Relaxed structures from a DFT study of the reaction O-H* + Si2H6 → O-SiH3* + SiH4 (first ligand exchange) on amorphous SiO2 with 4.1 OH per nm²

They can include metastable forms and reference structures, such as a clean host or a free molecule. Learned potentials proposed many of the starting structures, and made any amorphous part.

A slab (H18O60Si31), relaxed in r2SCAN+rVV10 with the first 34 atoms held:
109
Lattice="12.0481 0 0 -0.1842 12.0409 0 0 0 27.5" pbc="T T F"
H 6.495 8.504 6
H 1.397 2.37 6.221
H 5.891 4.253 6.189
H 11.44 11.547 6.235
O 0.269 11.591 6.618
O 0.771 2.226 6.933
O 8.161 3.645 7.092
H 10.633 4.226 7.212
Si 6.606 3.958 7.436
Si 6.571 8.685 7.449
Si 0.771 0.764 7.654
O 7.192 10.182 7.743
H 2.94 4.14 7.884
Si 9.444 3.98 8.027
O 5.941 2.668 8.148
O 7.549 7.546 8.092
O 5.076 8.57 8.086
O 2.237 0.405 8.21
O 6.488 5.182 8.481
O 9.145 0.083 8.704
O 11.695 0.874 8.784
O 9.067 5.368 8.81
O 3.884 10.753 8.875
O 9.703 2.679 8.951
Si 7.654 6.183 8.968
Si 7.948 10.878 9
Si 3.326 0.06 9.347
Si 10.2 1.178 9.301
Si 4.285 9.267 9.312
O 8.806 9.659 9.647
O 2.968 8.441 9.835
O 6.863 11.426 10.101
O 5.329 9.28 10.562
O 2.308 11.819 10.685
Si 3.011 4.291 9.33
O 2.999 5.887 9.462
O 4.471 1.165 9.661
Si 5.365 2.516 9.669
O 4.382 3.747 9.988
O 1.803 3.58 10.149
O 7.319 6.417 10.536
Si 2.847 7.02 10.571
O 6.531 2.627 10.806
O 10.349 1.092 10.903
Si 9.2 9.471 11.214
O 1.403 6.795 11.281
O 10.689 9.985 11.496
O 11.731 3.268 11.563
O 4.134 7.026 11.571
Si 1.299 3.303 11.666
O 8.999 7.958 11.713
Si 7.108 11.489 11.705
O 9.045 3.175 11.787
Si 10.453 2.352 11.925
Si 4.959 8.399 11.909
O 7.958 0.863 12.042
Si 7.607 2.437 12.01
Si 7.653 7.082 11.964
Si 2.016 0.277 12.144
O 8.186 10.364 12.102
O 1.954 1.912 12.22
O 0.341 11.776 12.373
O 6.406 7.998 12.489
O 1.702 4.573 12.629
Si 1.178 6.119 12.742
O 5.866 11.315 12.727
O 3.964 9.251 12.848
Si 11.435 10.564 12.807
O 7.936 6.05 13.17
O 2.772 11.62 13.27
O 10.724 1.808 13.413
O 11.717 6.134 13.352
O 0.238 9.303 13.357
O 7.118 2.766 13.518
O 1.969 7.162 13.72
O 10.372 11.211 13.869
Si 3.374 10.272 13.958
H 4.738 5.674 14.07
Si 1.179 8.449 14.37
Si 5.955 11.277 14.379
Si 10.295 0.671 14.48
H 8.026 10.426 14.518
Si 8.24 6.467 14.724
O 9.704 7.194 14.744
O 8.744 0.953 14.816
Si 11.194 6.61 14.838
O 6.222 0.732 14.945
Si 7.376 1.858 14.868
O 2.288 9.493 14.885
O 7.14 10.268 14.865
O 4.579 10.668 14.939
H 3.113 2.618 14.993
H 7.046 8.356 15.136
H 1.462 4.284 15.441
O 7.113 7.414 15.359
O 0.157 7.753 15.424
Si 4.417 5.519 15.51
O 8.359 5.118 15.628
O 11.214 0.759 15.808
Si 2.833 3.821 15.818
O 11.102 5.33 15.847
H 9.267 4.951 15.932
H 11.897 4.794 15.965
H 7.54 3.709 16.058
H 3.919 6.803 16.063
O 7.309 2.766 16.178
H 5.623 5.094 16.254
H 10.906 1.291 16.543
H 2.759 3.429 17.249

A slab (H18O60Si31), relaxed in r2SCAN+rVV10 with the first 34 atoms held:
109
Lattice="12.0481 0 0 -0.1842 12.0409 0 0 0 27.5" pbc="T T F"
H 6.495 8.504 6
H 1.397 2.37 6.221
H 5.891 4.253 6.189
H 11.44 11.547 6.235
O 0.269 11.591 6.618
O 0.771 2.226 6.933
O 8.161 3.645 7.092
H 10.633 4.226 7.212
Si 6.606 3.958 7.436
Si 6.571 8.685 7.449
Si 0.771 0.764 7.654
O 7.192 10.182 7.743
H 2.94 4.14 7.884
Si 9.444 3.98 8.027
O 5.941 2.668 8.148
O 7.549 7.546 8.092
O 5.076 8.57 8.086
O 2.237 0.405 8.21
O 6.488 5.182 8.481
O 9.145 0.083 8.704
O 11.695 0.874 8.784
O 9.067 5.368 8.81
O 3.884 10.753 8.875
O 9.703 2.679 8.951
Si 7.654 6.183 8.968
Si 7.948 10.878 9
Si 3.326 0.06 9.347
Si 10.2 1.178 9.301
Si 4.285 9.267 9.312
O 8.806 9.659 9.647
O 2.968 8.441 9.835
O 6.863 11.426 10.101
O 5.329 9.28 10.562
O 2.308 11.819 10.685
Si 3.014 4.289 9.328
O 3.004 5.885 9.46
O 4.471 1.164 9.66
Si 5.366 2.515 9.67
O 4.384 3.747 9.989
O 1.806 3.573 10.142
O 7.321 6.418 10.536
Si 2.849 7.019 10.567
O 6.528 2.622 10.81
O 10.35 1.096 10.903
Si 9.194 9.472 11.217
O 1.4 6.797 11.266
O 11.727 3.278 11.548
O 10.677 9.996 11.509
O 4.133 7.025 11.572
Si 1.296 3.305 11.658
O 8.998 7.959 11.716
Si 7.104 11.491 11.705
O 9.039 3.18 11.778
Si 10.45 2.364 11.914
Si 4.959 8.397 11.909
O 7.963 0.86 12.038
Si 7.606 2.433 12.012
Si 7.655 7.079 11.967
Si 2.007 0.276 12.142
O 8.174 10.359 12.105
O 1.941 1.91 12.219
O 0.333 11.776 12.378
O 6.404 7.992 12.491
O 1.7 4.577 12.615
Si 1.176 6.121 12.727
O 5.859 11.322 12.723
O 3.966 9.253 12.846
Si 11.422 10.57 12.822
O 7.943 6.043 13.167
O 11.713 6.131 13.33
O 2.763 11.617 13.267
O 10.724 1.832 13.406
O 0.22 9.308 13.373
O 7.125 2.757 13.522
O 1.963 7.164 13.705
O 10.365 11.223 13.892
Si 3.365 10.268 13.956
Si 1.17 8.439 14.367
Si 5.947 11.272 14.375
Si 10.3 0.704 14.475
H 8.002 10.391 14.465
H 3.481 3.033 14.589
Si 8.245 6.437 14.73
O 8.743 0.946 14.816
Si 11.203 6.577 14.829
O 9.711 7.162 14.762
O 6.219 0.724 14.949
Si 7.374 1.851 14.877
O 2.282 9.482 14.88
O 7.128 10.256 14.851
O 4.567 10.672 14.938
H 7.024 8.306 15.14
H 1.176 3.351 15.21
O 7.117 7.371 15.377
O 0.153 7.731 15.419
O 8.362 5.078 15.618
Si 2.548 3.082 15.74
O 11.256 0.962 15.758
H 11.845 4.621 15.786
O 11.134 5.273 15.805
H 9.273 4.895 15.904
H 7.532 3.69 16.081
H 1.908 12.002 16.07
O 7.275 2.753 16.188
H 11.185 0.387 16.522
H 2.911 4.227 16.615
Si 2.508 1.083 16.946
H 3.841 0.79 17.525
H 1.517 1.2 18.048

A slab (H18O60Si31), relaxed in r2SCAN+rVV10 with the first 34 atoms held:
109
Lattice="12.0481 0 0 -0.1842 12.0409 0 0 0 27.5" pbc="T T F"
H 6.495 8.504 6
H 1.397 2.37 6.221
H 5.891 4.253 6.189
H 11.44 11.547 6.235
O 0.269 11.591 6.618
O 0.771 2.226 6.933
O 8.161 3.645 7.092
H 10.633 4.226 7.212
Si 6.606 3.958 7.436
Si 6.571 8.685 7.449
Si 0.771 0.764 7.654
O 7.192 10.182 7.743
H 2.94 4.14 7.884
Si 9.444 3.98 8.027
O 5.941 2.668 8.148
O 7.549 7.546 8.092
O 5.076 8.57 8.086
O 2.237 0.405 8.21
O 6.488 5.182 8.481
O 9.145 0.083 8.704
O 11.695 0.874 8.784
O 9.067 5.368 8.81
O 3.884 10.753 8.875
O 9.703 2.679 8.951
Si 7.654 6.183 8.968
Si 7.948 10.878 9
Si 3.326 0.06 9.347
Si 10.2 1.178 9.301
Si 4.285 9.267 9.312
O 8.806 9.659 9.647
O 2.968 8.441 9.835
O 6.863 11.426 10.101
O 5.329 9.28 10.562
O 2.308 11.819 10.685
Si 3.014 4.289 9.328
O 3.007 5.885 9.458
O 4.471 1.164 9.66
Si 5.366 2.514 9.669
O 4.384 3.746 9.989
O 1.805 3.574 10.143
O 7.321 6.418 10.536
Si 2.849 7.019 10.566
O 6.529 2.623 10.809
O 10.349 1.096 10.903
Si 9.192 9.473 11.218
O 1.399 6.795 11.26
O 11.727 3.277 11.549
O 10.675 9.999 11.514
O 4.132 7.026 11.572
Si 1.296 3.304 11.659
O 8.997 7.959 11.716
Si 7.102 11.492 11.705
O 9.039 3.18 11.779
Si 10.449 2.364 11.915
Si 4.959 8.397 11.909
O 7.962 0.861 12.037
Si 7.606 2.434 12.011
Si 7.654 7.079 11.967
Si 2.006 0.275 12.142
O 8.171 10.359 12.106
O 1.941 1.91 12.219
O 0.331 11.777 12.377
O 6.404 7.991 12.491
O 1.699 4.577 12.615
Si 1.174 6.121 12.722
O 5.856 11.326 12.724
O 3.966 9.254 12.847
Si 11.42 10.573 12.826
O 7.943 6.044 13.167
O 11.71 6.133 13.321
O 2.76 11.615 13.268
O 10.723 1.832 13.407
O 0.216 9.31 13.38
O 7.121 2.758 13.521
O 1.961 7.165 13.699
O 10.367 11.23 13.897
Si 3.364 10.267 13.957
Si 1.168 8.436 14.367
Si 5.942 11.276 14.376
Si 10.293 0.709 14.479
H 7.996 10.393 14.462
H 3.418 3.001 14.633
Si 8.245 6.438 14.73
O 8.734 0.942 14.811
Si 11.201 6.572 14.823
O 9.711 7.161 14.762
O 6.211 0.728 14.949
Si 7.368 1.852 14.875
O 2.282 9.477 14.88
O 7.124 10.26 14.852
O 4.564 10.674 14.939
H 7.021 8.305 15.14
H 1.088 3.286 15.163
O 7.117 7.371 15.378
O 0.155 7.721 15.418
O 8.362 5.079 15.619
Si 2.443 3.043 15.748
O 11.233 0.981 15.77
H 11.833 4.599 15.751
O 11.133 5.262 15.791
H 9.275 4.892 15.897
H 7.534 3.692 16.078
H 1.844 11.955 16.107
O 7.281 2.753 16.187
H 11.064 0.511 16.587
H 2.751 4.204 16.624
Si 2.393 1.058 16.976
H 3.712 0.803 17.601
H 1.369 1.175 18.049

A slab (H18O60Si31), relaxed in r2SCAN+rVV10 with the first 34 atoms held:
109
Lattice="12.0481 0 0 -0.1842 12.0409 0 0 0 27.5" pbc="T T F"
H 6.495 8.504 6
H 1.397 2.37 6.221
H 5.891 4.253 6.189
H 11.44 11.547 6.236
O 0.269 11.59 6.618
O 0.771 2.226 6.933
O 8.161 3.645 7.092
H 10.634 4.226 7.212
Si 6.606 3.958 7.436
Si 6.571 8.685 7.449
Si 0.771 0.764 7.654
O 7.192 10.182 7.744
H 2.94 4.14 7.884
Si 9.444 3.98 8.027
O 5.941 2.668 8.148
O 7.549 7.546 8.092
O 5.076 8.57 8.086
O 2.237 0.405 8.21
O 6.488 5.182 8.481
O 9.145 0.083 8.704
O 11.695 0.874 8.784
O 9.067 5.368 8.81
O 3.884 10.753 8.875
O 9.703 2.679 8.951
Si 7.654 6.183 8.968
Si 7.948 10.878 9
Si 3.326 0.06 9.346
Si 10.2 1.178 9.301
Si 4.285 9.267 9.312
O 8.806 9.659 9.647
O 2.968 8.441 9.835
O 6.863 11.426 10.101
O 5.329 9.28 10.562
O 2.308 11.819 10.685
Si 3.013 4.291 9.328
O 2.998 5.887 9.462
O 4.471 1.165 9.661
Si 5.366 2.516 9.67
O 4.383 3.749 9.987
O 1.805 3.576 10.144
O 7.321 6.417 10.536
Si 2.847 7.02 10.57
O 6.528 2.626 10.811
O 10.353 1.097 10.902
Si 9.196 9.472 11.216
O 1.401 6.795 11.278
O 11.73 3.281 11.55
O 10.683 9.991 11.505
O 4.133 7.025 11.57
Si 1.299 3.304 11.66
O 8.998 7.959 11.714
Si 7.107 11.492 11.705
O 9.043 3.181 11.778
Si 10.453 2.365 11.914
Si 4.959 8.398 11.909
O 7.965 0.863 12.033
Si 7.609 2.436 12.011
Si 7.654 7.08 11.966
Si 2.011 0.276 12.143
O 8.18 10.363 12.103
O 1.945 1.91 12.216
O 0.337 11.773 12.376
O 6.405 7.994 12.49
O 1.707 4.573 12.622
Si 1.179 6.117 12.739
O 5.865 11.324 12.727
O 3.965 9.251 12.848
Si 11.429 10.565 12.817
O 7.941 6.048 13.17
O 2.768 11.618 13.269
O 10.73 1.827 13.403
O 11.72 6.127 13.352
O 0.23 9.303 13.368
O 7.131 2.757 13.523
O 1.97 7.162 13.715
O 10.373 11.216 13.888
Si 3.373 10.272 13.957
H 4.711 5.669 14.071
Si 1.178 8.444 14.37
Si 5.954 11.277 14.379
Si 10.311 0.698 14.471
H 8.018 10.419 14.488
Si 8.245 6.461 14.727
O 9.71 7.188 14.747
O 8.75 0.929 14.804
Si 11.198 6.596 14.841
Si 7.391 1.848 14.874
O 2.286 9.491 14.884
O 7.14 10.264 14.855
O 4.577 10.67 14.938
O 6.229 0.728 14.953
H 3.127 2.576 14.973
H 7.046 8.349 15.128
H 1.459 4.23 15.413
O 7.119 7.41 15.361
O 0.16 7.743 15.426
Si 4.401 5.483 15.511
O 8.359 5.113 15.631
O 11.264 0.956 15.752
Si 2.828 3.772 15.8
O 11.096 5.315 15.844
H 11.852 4.721 15.926
H 9.271 4.934 15.922
H 7.558 3.696 16.067
H 3.892 6.752 16.087
O 7.324 2.753 16.183
H 5.622 5.067 16.237
H 11.164 0.41 16.533
H 2.747 3.37 17.228

A slab (H14O60Si30), relaxed in r2SCAN+rVV10 with the first 34 atoms held:
104
Lattice="12.0481 0 0 -0.1842 12.0409 0 0 0 27.5" pbc="T T F"
H 6.495 8.504 6
H 1.397 2.37 6.221
H 5.891 4.253 6.189
H 11.44 11.547 6.235
O 0.269 11.591 6.618
O 0.771 2.226 6.933
O 8.161 3.645 7.092
H 10.633 4.226 7.212
Si 6.606 3.958 7.436
Si 6.571 8.685 7.449
Si 0.771 0.764 7.654
O 7.192 10.182 7.743
H 2.94 4.14 7.884
Si 9.444 3.98 8.027
O 5.941 2.668 8.148
O 7.549 7.546 8.092
O 5.076 8.57 8.086
O 2.237 0.405 8.21
O 6.488 5.182 8.481
O 9.145 0.083 8.704
O 11.695 0.874 8.784
O 9.067 5.368 8.81
O 3.884 10.753 8.875
O 9.703 2.679 8.951
Si 7.654 6.183 8.968
Si 7.948 10.878 9
Si 3.326 0.06 9.347
Si 10.2 1.178 9.301
Si 4.285 9.267 9.312
O 8.806 9.659 9.647
O 2.968 8.441 9.835
O 6.863 11.426 10.101
O 5.329 9.28 10.562
O 2.308 11.819 10.685
Si 3.018 4.295 9.33
O 3.013 5.891 9.456
O 4.47 1.165 9.661
Si 5.367 2.514 9.67
O 4.388 3.749 9.987
O 1.813 3.591 10.159
O 7.324 6.418 10.536
Si 2.854 7.019 10.569
O 6.528 2.619 10.812
O 10.354 1.096 10.901
Si 9.199 9.473 11.215
O 1.41 6.781 11.275
O 11.731 3.28 11.549
O 10.685 9.999 11.5
O 4.138 7.026 11.573
Si 1.3 3.31 11.672
O 9.005 7.959 11.712
Si 7.108 11.49 11.706
O 9.041 3.183 11.768
Si 10.45 2.369 11.907
Si 4.964 8.399 11.91
O 7.968 0.861 12.038
Si 7.61 2.434 12.012
Si 7.66 7.083 11.966
Si 2.015 0.278 12.144
O 8.182 10.362 12.102
O 1.945 1.913 12.226
O 0.34 11.78 12.389
O 6.411 7.998 12.487
O 1.693 4.569 12.652
Si 1.181 6.12 12.743
O 5.867 11.321 12.728
O 3.968 9.252 12.848
Si 11.426 10.57 12.816
O 7.946 6.052 13.171
O 11.717 6.137 13.346
O 2.776 11.62 13.264
O 10.719 1.832 13.399
O 0.221 9.307 13.369
O 7.141 2.76 13.525
O 1.966 7.173 13.712
O 10.366 11.224 13.882
Si 3.375 10.273 13.956
Si 1.173 8.45 14.37
Si 5.957 11.278 14.381
Si 10.301 0.697 14.47
H 8.031 10.44 14.553
Si 8.239 6.463 14.731
O 8.756 0.946 14.829
Si 11.198 6.598 14.837
O 9.708 7.184 14.76
O 6.233 0.731 14.947
Si 7.388 1.856 14.882
O 2.281 9.5 14.88
O 7.136 10.265 14.865
O 4.577 10.673 14.937
H 7.037 8.345 15.138
O 7.112 7.405 15.364
O 0.156 7.745 15.425
O 8.347 5.111 15.63
H 1.738 0.804 15.726
H 0.676 2.957 15.651
O 11.226 0.889 15.773
H 11.817 4.646 15.838
O 11.114 5.304 15.828
H 9.252 4.936 15.935
H 7.533 3.707 16.073
Si 0.586 1.584 16.232
O 7.304 2.764 16.187
H 0.609 1.68 17.704

A slab (H14O60Si30), relaxed in r2SCAN+rVV10 with the first 34 atoms held:
104
Lattice="12.0481 0 0 -0.1842 12.0409 0 0 0 27.5" pbc="T T F"
H 6.495 8.504 6
H 1.397 2.37 6.221
H 5.891 4.253 6.189
H 11.44 11.547 6.235
O 0.269 11.591 6.618
O 0.771 2.226 6.933
O 8.161 3.645 7.092
H 10.633 4.226 7.212
Si 6.606 3.958 7.436
Si 6.571 8.685 7.449
Si 0.771 0.764 7.654
O 7.192 10.182 7.743
H 2.94 4.14 7.884
Si 9.444 3.98 8.027
O 5.941 2.668 8.148
O 7.549 7.546 8.092
O 5.076 8.57 8.086
O 2.237 0.405 8.21
O 6.488 5.182 8.481
O 9.145 0.083 8.704
O 11.695 0.874 8.784
O 9.067 5.368 8.81
O 3.884 10.753 8.875
O 9.703 2.679 8.951
Si 7.654 6.183 8.968
Si 7.948 10.878 9
Si 3.326 0.06 9.347
Si 10.2 1.178 9.301
Si 4.285 9.267 9.312
O 8.806 9.659 9.647
O 2.968 8.441 9.835
O 6.863 11.426 10.101
O 5.329 9.28 10.562
O 2.308 11.819 10.685
Si 3.018 4.295 9.33
O 3.015 5.892 9.457
O 4.47 1.165 9.661
Si 5.368 2.514 9.67
O 4.387 3.747 9.988
O 1.812 3.594 10.16
O 7.321 6.418 10.536
Si 2.853 7.019 10.571
O 6.529 2.619 10.813
O 10.353 1.095 10.902
Si 9.198 9.47 11.213
O 1.41 6.781 11.276
O 11.73 3.279 11.55
O 10.687 9.99 11.493
O 4.135 7.029 11.577
Si 1.298 3.311 11.672
O 9.002 7.957 11.712
Si 7.11 11.49 11.705
O 9.043 3.182 11.771
Si 10.451 2.366 11.91
Si 4.961 8.402 11.911
O 7.97 0.86 12.037
Si 7.611 2.433 12.012
Si 7.655 7.082 11.966
Si 2.011 0.28 12.142
O 8.183 10.361 12.102
O 1.945 1.914 12.223
O 0.335 11.781 12.374
O 6.408 8 12.488
O 1.688 4.569 12.653
Si 1.179 6.121 12.744
O 5.867 11.323 12.727
O 3.966 9.259 12.846
Si 11.43 10.566 12.805
O 7.939 6.052 13.172
O 11.713 6.142 13.344
O 2.764 11.624 13.271
O 10.723 1.828 13.402
O 0.235 9.31 13.357
O 7.143 2.758 13.526
O 1.966 7.17 13.716
O 10.364 11.213 13.868
Si 3.373 10.277 13.957
Si 1.175 8.452 14.369
Si 5.958 11.278 14.38
Si 10.309 0.683 14.462
H 8.024 10.418 14.519
Si 8.233 6.47 14.731
O 8.765 0.943 14.825
Si 11.192 6.608 14.833
O 9.701 7.193 14.754
Si 7.398 1.853 14.881
O 2.284 9.499 14.883
O 7.136 10.26 14.859
O 4.576 10.679 14.936
O 6.241 0.729 14.951
H 7.032 8.354 15.136
O 7.106 7.414 15.361
O 0.15 7.756 15.42
O 8.342 5.122 15.635
O 11.251 0.829 15.757
H 0.632 2.942 15.757
H 11.813 4.662 15.842
O 11.108 5.318 15.828
H 9.247 4.951 15.944
H 7.541 3.707 16.069
O 7.329 2.761 16.188
Si 0.105 1.861 16.645
H 1.246 1.128 17.224
H 11.328 2.488 17.7

A slab (H14O60Si30), relaxed in r2SCAN+rVV10 with the first 34 atoms held:
104
Lattice="12.0481 0 0 -0.1842 12.0409 0 0 0 27.5" pbc="T T F"
H 6.495 8.504 6
H 1.397 2.37 6.221
H 5.891 4.253 6.189
H 11.44 11.547 6.235
O 0.269 11.591 6.618
O 0.771 2.226 6.933
O 8.161 3.645 7.092
H 10.633 4.226 7.212
Si 6.606 3.958 7.436
Si 6.571 8.685 7.449
Si 0.771 0.764 7.654
O 7.192 10.182 7.743
H 2.94 4.14 7.884
Si 9.444 3.98 8.027
O 5.941 2.668 8.148
O 7.549 7.546 8.092
O 5.076 8.57 8.086
O 2.237 0.405 8.21
O 6.488 5.182 8.481
O 9.145 0.083 8.704
O 11.695 0.874 8.784
O 9.067 5.368 8.81
O 3.884 10.753 8.875
O 9.703 2.679 8.951
Si 7.654 6.183 8.968
Si 7.948 10.878 9
Si 3.326 0.06 9.347
Si 10.2 1.178 9.301
Si 4.285 9.267 9.312
O 8.806 9.659 9.647
O 2.968 8.441 9.835
O 6.863 11.426 10.101
O 5.329 9.28 10.562
O 2.308 11.819 10.685
Si 3.018 4.295 9.33
O 3.015 5.892 9.456
O 4.47 1.165 9.66
Si 5.368 2.514 9.67
O 4.387 3.747 9.988
O 1.81 3.596 10.16
O 7.322 6.419 10.536
Si 2.854 7.019 10.569
O 6.531 2.621 10.809
O 10.352 1.094 10.902
Si 9.199 9.472 11.214
O 1.41 6.781 11.275
O 10.687 9.993 11.495
O 11.73 3.275 11.551
O 4.137 7.027 11.574
Si 1.298 3.309 11.671
O 9.004 7.959 11.713
Si 7.109 11.49 11.705
O 9.043 3.18 11.776
Si 10.452 2.362 11.915
Si 4.963 8.4 11.91
O 7.965 0.862 12.04
Si 7.609 2.435 12.012
Si 7.657 7.082 11.966
Si 2.015 0.28 12.143
O 8.184 10.363 12.102
O 1.948 1.914 12.222
O 0.34 11.78 12.384
O 6.41 7.999 12.488
O 1.687 4.57 12.653
Si 1.179 6.122 12.743
O 5.867 11.317 12.725
O 3.967 9.253 12.847
Si 11.426 10.57 12.809
O 7.942 6.051 13.17
O 11.714 6.144 13.346
O 2.773 11.621 13.266
O 10.727 1.827 13.406
O 0.225 9.311 13.369
O 7.13 2.764 13.521
O 1.965 7.173 13.714
O 10.362 11.222 13.872
Si 3.377 10.275 13.955
Si 1.175 8.453 14.37
Si 5.959 11.277 14.378
Si 10.299 0.695 14.475
H 8.027 10.422 14.512
Si 8.236 6.462 14.73
O 8.754 0.963 14.822
Si 11.196 6.608 14.836
O 9.704 7.184 14.756
O 6.232 0.73 14.943
Si 7.38 1.862 14.878
O 2.287 9.497 14.881
O 7.142 10.265 14.86
O 4.58 10.672 14.937
H 7.035 8.345 15.138
O 7.11 7.405 15.364
O 0.158 7.75 15.426
O 8.343 5.111 15.63
O 11.207 0.86 15.79
O 11.111 5.319 15.835
H 9.245 4.929 15.939
H 1.664 0.424 15.984
H 11.873 4.755 15.976
H 7.518 3.709 16.074
O 7.286 2.767 16.185
H -0.042 10.662 16.531
Si 0.36 0.085 16.604
H 0.329 0.542 18.008

A slab (H14O60Si30), relaxed in r2SCAN+rVV10 with the first 34 atoms held:
104
Lattice="12.0481 0 0 -0.1842 12.0409 0 0 0 27.5" pbc="T T F"
H 6.495 8.504 6
H 1.397 2.37 6.221
H 5.891 4.253 6.189
H 11.44 11.547 6.236
O 0.269 11.59 6.618
O 0.771 2.226 6.933
O 8.161 3.645 7.092
H 10.634 4.226 7.212
Si 6.606 3.958 7.436
Si 6.571 8.685 7.449
Si 0.771 0.764 7.654
O 7.192 10.182 7.744
H 2.94 4.14 7.884
Si 9.444 3.98 8.027
O 5.941 2.668 8.148
O 7.549 7.546 8.092
O 5.076 8.57 8.086
O 2.237 0.405 8.21
O 6.488 5.182 8.481
O 9.145 0.083 8.704
O 11.695 0.874 8.784
O 9.067 5.368 8.81
O 3.884 10.753 8.875
O 9.703 2.679 8.951
Si 7.654 6.183 8.968
Si 7.948 10.878 9
Si 3.326 0.06 9.346
Si 10.2 1.178 9.301
Si 4.285 9.267 9.312
O 8.806 9.659 9.647
O 2.968 8.441 9.835
O 6.863 11.426 10.101
O 5.329 9.28 10.562
O 2.308 11.819 10.685
Si 3.018 4.295 9.33
O 3.013 5.891 9.456
O 4.47 1.165 9.661
Si 5.367 2.515 9.67
O 4.387 3.749 9.988
O 1.812 3.592 10.16
O 7.326 6.418 10.537
Si 2.854 7.018 10.57
O 6.529 2.62 10.811
O 10.356 1.096 10.902
Si 9.199 9.474 11.214
O 1.411 6.779 11.277
O 10.684 10.001 11.499
O 11.732 3.279 11.552
O 4.138 7.025 11.573
Si 1.301 3.31 11.672
O 9.007 7.96 11.712
Si 7.109 11.491 11.706
O 9.042 3.183 11.771
Si 10.452 2.367 11.909
Si 4.965 8.398 11.91
O 7.97 0.862 12.034
Si 7.61 2.434 12.011
Si 7.661 7.082 11.966
Si 2.016 0.278 12.143
O 8.181 10.361 12.103
O 1.947 1.913 12.225
O 0.342 11.78 12.389
O 6.412 7.997 12.486
O 1.693 4.568 12.654
Si 1.182 6.12 12.746
O 5.868 11.325 12.729
Si 11.427 10.57 12.815
O 3.971 9.25 12.85
O 7.947 6.053 13.171
O 2.78 11.62 13.26
O 10.723 1.83 13.401
O 11.719 6.136 13.352
O 0.222 9.307 13.367
O 7.137 2.758 13.522
O 1.968 7.174 13.714
O 10.367 11.224 13.882
Si 3.377 10.273 13.955
Si 1.174 8.451 14.37
Si 5.957 11.28 14.382
Si 10.298 0.696 14.471
H 8.027 10.428 14.532
Si 8.24 6.468 14.731
O 8.752 0.945 14.823
Si 11.198 6.602 14.842
O 9.709 7.189 14.759
Si 7.386 1.858 14.881
O 2.28 9.504 14.879
O 7.136 10.264 14.863
O 4.578 10.674 14.938
O 6.231 0.732 14.952
H 7.037 8.351 15.136
O 7.112 7.411 15.361
O 0.158 7.75 15.427
H 1.711 0.83 15.505
O 8.345 5.118 15.633
O 11.213 0.886 15.782
H 0.655 2.962 15.812
O 11.108 5.315 15.84
H 11.817 4.665 15.88
H 9.25 4.942 15.94
H 7.537 3.712 16.067
Si 0.609 1.525 16.208
O 7.308 2.769 16.184
H 0.76 1.419 17.671

A slab (H14O60Si30), relaxed in r2SCAN+rVV10 with the first 34 atoms held:
104
Lattice="12.0481 0 0 -0.1842 12.0409 0 0 0 27.5" pbc="T T F"
H 6.495 8.504 6
H 1.397 2.37 6.221
H 5.891 4.253 6.189
H 11.44 11.547 6.236
O 0.269 11.59 6.618
O 0.771 2.226 6.933
O 8.161 3.645 7.092
H 10.634 4.226 7.212
Si 6.606 3.958 7.436
Si 6.571 8.685 7.449
Si 0.771 0.764 7.654
O 7.192 10.182 7.744
H 2.94 4.14 7.884
Si 9.444 3.98 8.027
O 5.941 2.668 8.148
O 7.549 7.546 8.092
O 5.076 8.57 8.086
O 2.237 0.405 8.21
O 6.488 5.182 8.481
O 9.145 0.083 8.704
O 11.695 0.874 8.784
O 9.067 5.368 8.81
O 3.884 10.753 8.875
O 9.703 2.679 8.951
Si 7.654 6.183 8.968
Si 7.948 10.878 9
Si 3.326 0.06 9.346
Si 10.2 1.178 9.301
Si 4.285 9.267 9.312
O 8.806 9.659 9.647
O 2.968 8.441 9.835
O 6.863 11.426 10.101
O 5.329 9.28 10.562
O 2.308 11.819 10.685
Si 3.016 4.295 9.33
O 3.012 5.892 9.456
O 4.47 1.165 9.661
Si 5.367 2.515 9.67
O 4.385 3.747 9.988
O 1.809 3.596 10.16
O 7.324 6.42 10.536
Si 2.854 7.019 10.57
O 6.53 2.623 10.808
O 10.352 1.093 10.902
Si 9.199 9.473 11.214
O 1.411 6.783 11.278
O 10.688 9.995 11.496
O 11.73 3.274 11.553
O 4.138 7.026 11.573
Si 1.298 3.31 11.672
O 9.004 7.96 11.714
Si 7.108 11.49 11.705
O 9.043 3.179 11.775
Si 10.451 2.361 11.916
Si 4.964 8.399 11.91
O 7.961 0.862 12.04
Si 7.608 2.436 12.011
Si 7.659 7.083 11.965
Si 2.017 0.28 12.143
O 8.186 10.365 12.102
O 1.95 1.914 12.221
O 0.342 11.78 12.386
O 6.41 7.998 12.488
O 1.689 4.57 12.653
Si 1.18 6.122 12.746
O 5.867 11.314 12.726
O 3.967 9.251 12.848
Si 11.427 10.571 12.811
O 7.943 6.05 13.169
O 2.778 11.621 13.262
O 10.724 1.825 13.406
O 11.717 6.144 13.353
O 0.225 9.312 13.369
O 7.129 2.766 13.52
O 1.967 7.173 13.716
O 10.367 11.222 13.878
Si 3.378 10.275 13.955
Si 1.177 8.455 14.37
Si 5.959 11.277 14.379
Si 10.296 0.696 14.478
H 8.03 10.43 14.528
Si 8.239 6.459 14.728
O 8.749 0.962 14.821
Si 11.199 6.611 14.841
O 9.706 7.183 14.753
O 6.228 0.731 14.94
Si 7.377 1.863 14.876
O 2.288 9.5 14.881
O 7.141 10.266 14.864
O 4.58 10.671 14.938
H 7.036 8.34 15.138
O 7.114 7.401 15.365
O 0.16 7.755 15.429
O 8.349 5.106 15.625
H 1.655 0.403 15.818
O 11.194 0.867 15.799
O 11.113 5.329 15.849
H 9.248 4.931 15.947
H 7.519 3.707 16.074
H 11.898 4.83 16.082
O 7.279 2.766 16.184
Si 0.403 0.135 16.566
H -0.017 10.714 16.624
H 0.495 0.702 17.927
